Relaxed structures from a DFT study of HF adsorbed on Co/Si-terminated CoSi(100)

They can include metastable forms and reference structures, such as a clean host or a free molecule. Learned potentials proposed many of the starting structures, and made any amorphous part.

A slab (Co48FHSi48), relaxed in rev-vdW-DF2 with the first 48 atoms held:
98
Lattice="12.4992 0 0 -3.1248 9.3744 0 0 0 22.5" pbc="T T F"
Co 0 2.219 6
Co 6.25 2.219 6
Co 3.125 5.344 6
Co 9.374 5.344 6
Co 0 8.469 6
Co 6.25 8.469 6
Si 0.983 0 6.055
Si 7.232 0 6.055
Si 4.107 3.125 6.055
Si 10.357 3.125 6.055
Si 0.983 6.25 6.055
Si 7.232 6.25 6.055
Si 4.687 0.58 6.874
Si 10.937 0.58 6.874
Co 2.468 1.562 6.929
Co 8.718 1.562 6.929
Si 1.562 3.704 6.874
Si 7.812 3.704 6.874
Co -0.657 4.687 6.929
Co 5.593 4.687 6.929
Si -1.562 6.829 6.874
Si 4.687 6.829 6.874
Co 2.468 7.812 6.929
Co 8.718 7.812 6.929
Co 4.687 2.468 8.21
Co 10.937 2.468 8.21
Co 1.562 5.593 8.21
Co 7.812 5.593 8.21
Co -1.562 8.718 8.21
Co 4.687 8.718 8.21
Si 0.58 1.562 8.264
Si 6.829 1.562 8.264
Si 3.704 4.687 8.264
Si 9.954 4.687 8.264
Si 0.58 7.812 8.264
Si 6.829 7.812 8.264
Co 5.344 0 9.139
Co 11.594 0 9.139
Si 3.125 0.983 9.084
Si 9.374 0.983 9.084
Co 2.219 3.125 9.139
Co 8.469 3.125 9.139
Si 0 4.107 9.084
Si 6.25 4.107 9.084
Co -0.906 6.25 9.139
Co 5.344 6.25 9.139
Si 3.125 7.232 9.084
Si 9.374 7.232 9.084
Co 0.012 2.215 10.426
Co 6.262 2.222 10.428
Co 3.139 5.341 10.428
Co 9.39 5.339 10.423
Co 0.012 8.467 10.426
Co 6.257 8.463 10.428
Si 4.109 3.127 10.495
Si 10.359 3.122 10.493
Si 0.983 6.247 10.489
Si 7.236 6.245 10.485
Si -2.141 9.373 10.492
Si 4.107 9.373 10.494
Si 4.691 0.574 11.304
Si 10.943 0.569 11.302
Co 2.485 1.537 11.314
Co 8.733 1.533 11.315
Si 1.569 3.693 11.304
Si 7.825 3.694 11.302
Co -0.637 4.66 11.312
Co 5.608 4.673 11.329
Si -1.554 6.819 11.303
Si 4.696 6.818 11.316
Co 2.482 7.79 11.302
Co 8.74 7.784 11.304
Co 4.732 2.491 12.614
Co 10.982 2.485 12.61
Co 1.608 5.614 12.608
Co 7.867 5.613 12.6
Co -1.518 8.739 12.611
Co 4.73 8.735 12.624
Si 0.605 1.539 12.841
Si 6.859 1.545 12.844
Si 3.731 4.666 12.838
Si 9.988 4.668 12.84
Si 0.605 7.799 12.836
Si 6.857 7.783 12.791
Co 2.209 3.072 13.412
Co 8.469 3.073 13.405
Co -0.91 6.197 13.407
Si 3.187 7.2 13.446
Co 2.207 9.328 13.41
Co 8.454 9.313 13.406
Si 3.22 0.947 13.479
Si 9.47 0.943 13.477
Si 0.096 4.07 13.476
Si 6.359 4.062 13.47
Co 5.339 6.184 13.456
Si 9.472 7.192 13.472
H 5.263 7.724 15.416
F 5.558 6.867 15.697

A slab (Co48FHSi48), relaxed in rev-vdW-DF2 with the first 48 atoms held:
98
Lattice="12.4992 0 0 -3.1248 9.3744 0 0 0 22.5" pbc="T T F"
Co 0 2.219 6
Co 6.25 2.219 6
Co 3.125 5.344 6
Co 9.374 5.344 6
Co 0 8.469 6
Co 6.25 8.469 6
Si 0.983 0 6.055
Si 7.232 0 6.055
Si 4.107 3.125 6.055
Si 10.357 3.125 6.055
Si 0.983 6.25 6.055
Si 7.232 6.25 6.055
Si 4.687 0.58 6.874
Si 10.937 0.58 6.874
Co 2.468 1.562 6.929
Co 8.718 1.562 6.929
Si 1.562 3.704 6.874
Si 7.812 3.704 6.874
Co -0.657 4.687 6.929
Co 5.593 4.687 6.929
Si -1.562 6.829 6.874
Si 4.687 6.829 6.874
Co 2.468 7.812 6.929
Co 8.718 7.812 6.929
Co 4.687 2.468 8.21
Co 10.937 2.468 8.21
Co 1.562 5.593 8.21
Co 7.812 5.593 8.21
Co -1.562 8.718 8.21
Co 4.687 8.718 8.21
Si 0.58 1.562 8.264
Si 6.829 1.562 8.264
Si 3.704 4.687 8.264
Si 9.954 4.687 8.264
Si 0.58 7.812 8.264
Si 6.829 7.812 8.264
Co 5.344 0 9.139
Co 11.594 0 9.139
Si 3.125 0.983 9.084
Si 9.374 0.983 9.084
Co 2.219 3.125 9.139
Co 8.469 3.125 9.139
Si 0 4.107 9.084
Si 6.25 4.107 9.084
Co -0.906 6.25 9.139
Co 5.344 6.25 9.139
Si 3.125 7.232 9.084
Si 9.374 7.232 9.084
Co 0.012 2.216 10.426
Co 6.26 2.213 10.426
Co 3.138 5.346 10.427
Co 9.387 5.34 10.427
Co 0.013 8.466 10.428
Co 6.263 8.464 10.427
Si 4.107 3.123 10.488
Si 10.358 3.123 10.493
Si 0.984 6.25 10.493
Si 7.235 6.247 10.493
Si -2.141 9.372 10.492
Si 4.111 9.37 10.49
Si 4.694 0.566 11.319
Si 10.945 0.569 11.304
Co 2.483 1.538 11.309
Co 8.739 1.533 11.309
Si 1.568 3.696 11.304
Si 7.819 3.695 11.301
Co -0.64 4.661 11.314
Co 5.61 4.66 11.308
Si -1.555 6.819 11.305
Si 4.703 6.822 11.299
Co 2.484 7.795 11.321
Co 8.736 7.785 11.312
Co 4.727 2.493 12.604
Co 10.981 2.488 12.612
Co 1.605 5.613 12.61
Co 7.857 5.611 12.612
Co -1.513 8.741 12.611
Co 4.74 8.74 12.619
Si 0.608 1.547 12.838
Si 6.847 1.546 12.784
Si 3.736 4.663 12.837
Si 9.98 4.664 12.841
Si 0.606 7.793 12.838
Si 6.864 7.792 12.844
Co 2.211 3.075 13.411
Co 8.454 3.066 13.407
Co -0.915 6.197 13.411
Co 5.342 6.196 13.403
Si 3.229 7.166 13.445
Co 8.467 9.321 13.407
Si 9.473 0.942 13.477
Si 3.212 0.955 13.469
Si 0.095 4.069 13.478
Si 6.343 4.066 13.473
Si 9.473 7.196 13.476
Co 2.215 9.311 13.451
H 6.978 0.024 15.33
F 6.115 0.187 15.691

A slab (Co48FHSi48), relaxed in rev-vdW-DF2 with the first 48 atoms held:
98
Lattice="12.4992 0 0 -3.1248 9.3744 0 0 0 22.5" pbc="T T F"
Co 0 2.219 6
Co 6.25 2.219 6
Co 3.125 5.344 6
Co 9.374 5.344 6
Co 0 8.469 6
Co 6.25 8.469 6
Si 0.983 0 6.055
Si 7.232 0 6.055
Si 4.107 3.125 6.055
Si 10.357 3.125 6.055
Si 0.983 6.25 6.055
Si 7.232 6.25 6.055
Si 4.687 0.58 6.874
Si 10.937 0.58 6.874
Co 2.468 1.562 6.929
Co 8.718 1.562 6.929
Si 1.562 3.704 6.874
Si 7.812 3.704 6.874
Co -0.657 4.687 6.929
Co 5.593 4.687 6.929
Si -1.562 6.829 6.874
Si 4.687 6.829 6.874
Co 2.468 7.812 6.929
Co 8.718 7.812 6.929
Co 4.687 2.468 8.21
Co 10.937 2.468 8.21
Co 1.562 5.593 8.21
Co 7.812 5.593 8.21
Co -1.562 8.718 8.21
Co 4.687 8.718 8.21
Si 0.58 1.562 8.264
Si 6.829 1.562 8.264
Si 3.704 4.687 8.264
Si 9.954 4.687 8.264
Si 0.58 7.812 8.264
Si 6.829 7.812 8.264
Co 5.344 0 9.139
Co 11.594 0 9.139
Si 3.125 0.983 9.084
Si 9.374 0.983 9.084
Co 2.219 3.125 9.139
Co 8.469 3.125 9.139
Si 0 4.107 9.084
Si 6.25 4.107 9.084
Co -0.906 6.25 9.139
Co 5.344 6.25 9.139
Si 3.125 7.232 9.084
Si 9.374 7.232 9.084
Co 0.013 2.216 10.427
Co 6.26 2.216 10.428
Co 3.137 5.341 10.427
Co 9.387 5.341 10.426
Co 0.013 8.466 10.427
Co 6.262 8.466 10.426
Si 4.108 3.123 10.494
Si 10.358 3.123 10.492
Si 0.984 6.248 10.492
Si 7.233 6.248 10.492
Si -2.141 9.373 10.492
Si 4.108 9.373 10.493
Si 4.696 0.572 11.304
Si 10.944 0.57 11.304
Co 2.486 1.538 11.31
Co 8.735 1.536 11.312
Si 1.57 3.695 11.304
Si 7.82 3.695 11.303
Co -0.639 4.661 11.312
Co 5.611 4.661 11.313
Si -1.555 6.819 11.304
Si 4.695 6.821 11.303
Co 2.485 7.787 11.312
Co 8.735 7.786 11.312
Co 4.734 2.491 12.622
Co 10.985 2.49 12.611
Co 1.609 5.614 12.609
Co 7.861 5.616 12.61
Co -1.517 8.739 12.609
Co 4.735 8.74 12.612
Si 0.609 1.546 12.839
Si 6.86 1.544 12.841
Si 3.731 4.674 12.831
Si 9.984 4.669 12.838
Si 0.61 7.791 12.838
Si 6.859 7.795 12.84
Co 2.216 3.072 13.411
Co 8.466 3.073 13.406
Co -0.911 6.197 13.409
Co 5.339 6.198 13.404
Co 2.211 9.323 13.41
Co 8.464 9.323 13.408
Si 3.215 0.936 13.46
Si 9.474 0.947 13.475
Si 0.099 4.071 13.476
Si 6.353 4.072 13.471
Si 3.223 7.196 13.474
Si 9.473 7.196 13.475
H 4.302 2.77 15.172
F 4.336 3.041 16.081

A slab (Co48FHSi48), relaxed in rev-vdW-DF2 with the first 48 atoms held:
98
Lattice="12.4992 0 0 -3.1248 9.3744 0 0 0 22.5" pbc="T T F"
Co 0 2.219 6
Co 6.25 2.219 6
Co 3.125 5.344 6
Co 9.374 5.344 6
Co 0 8.469 6
Co 6.25 8.469 6
Si 0.983 0 6.055
Si 7.232 0 6.055
Si 4.107 3.125 6.055
Si 10.357 3.125 6.055
Si 0.983 6.25 6.055
Si 7.232 6.25 6.055
Si 4.687 0.58 6.874
Si 10.937 0.58 6.874
Co 2.468 1.562 6.929
Co 8.718 1.562 6.929
Si 1.562 3.704 6.874
Si 7.812 3.704 6.874
Co -0.657 4.687 6.929
Co 5.593 4.687 6.929
Si -1.562 6.829 6.874
Si 4.687 6.829 6.874
Co 2.468 7.812 6.929
Co 8.718 7.812 6.929
Co 4.687 2.468 8.21
Co 10.937 2.468 8.21
Co 1.562 5.593 8.21
Co 7.812 5.593 8.21
Co -1.562 8.718 8.21
Co 4.687 8.718 8.21
Si 0.58 1.562 8.264
Si 6.829 1.562 8.264
Si 3.704 4.687 8.264
Si 9.954 4.687 8.264
Si 0.58 7.812 8.264
Si 6.829 7.812 8.264
Co 5.344 0 9.139
Co 11.594 0 9.139
Si 3.125 0.983 9.084
Si 9.374 0.983 9.084
Co 2.219 3.125 9.139
Co 8.469 3.125 9.139
Si 0 4.107 9.084
Si 6.25 4.107 9.084
Co -0.906 6.25 9.139
Co 5.344 6.25 9.139
Si 3.125 7.232 9.084
Si 9.374 7.232 9.084
Co 0.013 2.215 10.427
Co 6.263 2.216 10.428
Co 3.137 5.341 10.426
Co 9.385 5.338 10.426
Co 0.013 8.465 10.427
Co 6.263 8.471 10.427
Si 7.233 0.001 10.493
Si 4.109 3.123 10.492
Si 10.36 3.12 10.49
Si 0.984 6.247 10.493
Si 7.232 6.248 10.488
Si -2.14 9.372 10.493
Si 4.694 0.569 11.305
Si 10.952 0.573 11.299
Co 2.487 1.536 11.312
Co 8.734 1.546 11.322
Si 1.571 3.694 11.304
Si 7.819 3.691 11.318
Co -0.635 4.658 11.309
Co 5.608 4.663 11.309
Si -1.555 6.82 11.301
Si 4.692 6.821 11.304
Co 2.484 7.786 11.314
Co 8.735 7.785 11.308
Co 4.736 2.491 12.611
Co 10.99 2.49 12.619
Co 1.607 5.613 12.612
Co 7.852 5.618 12.604
Co -1.517 8.736 12.612
Co 4.73 8.738 12.61
Si 0.615 1.542 12.844
Si 6.856 1.544 12.838
Si 3.733 4.672 12.839
Si 9.972 4.671 12.784
Si 0.605 7.789 12.841
Si 6.86 7.789 12.838
Si 9.478 0.917 13.446
Co 2.218 3.072 13.407
Co -0.921 6.191 13.407
Co 5.335 6.2 13.411
Co 2.21 9.322 13.412
Co 8.467 9.321 13.403
Si 3.223 0.947 13.476
Co 8.464 3.062 13.451
Si 0.099 4.067 13.477
Si 6.336 4.08 13.468
Si 3.22 7.194 13.478
Si 9.468 7.191 13.473
H 10.094 3.157 15.333
F 9.229 3.318 15.691
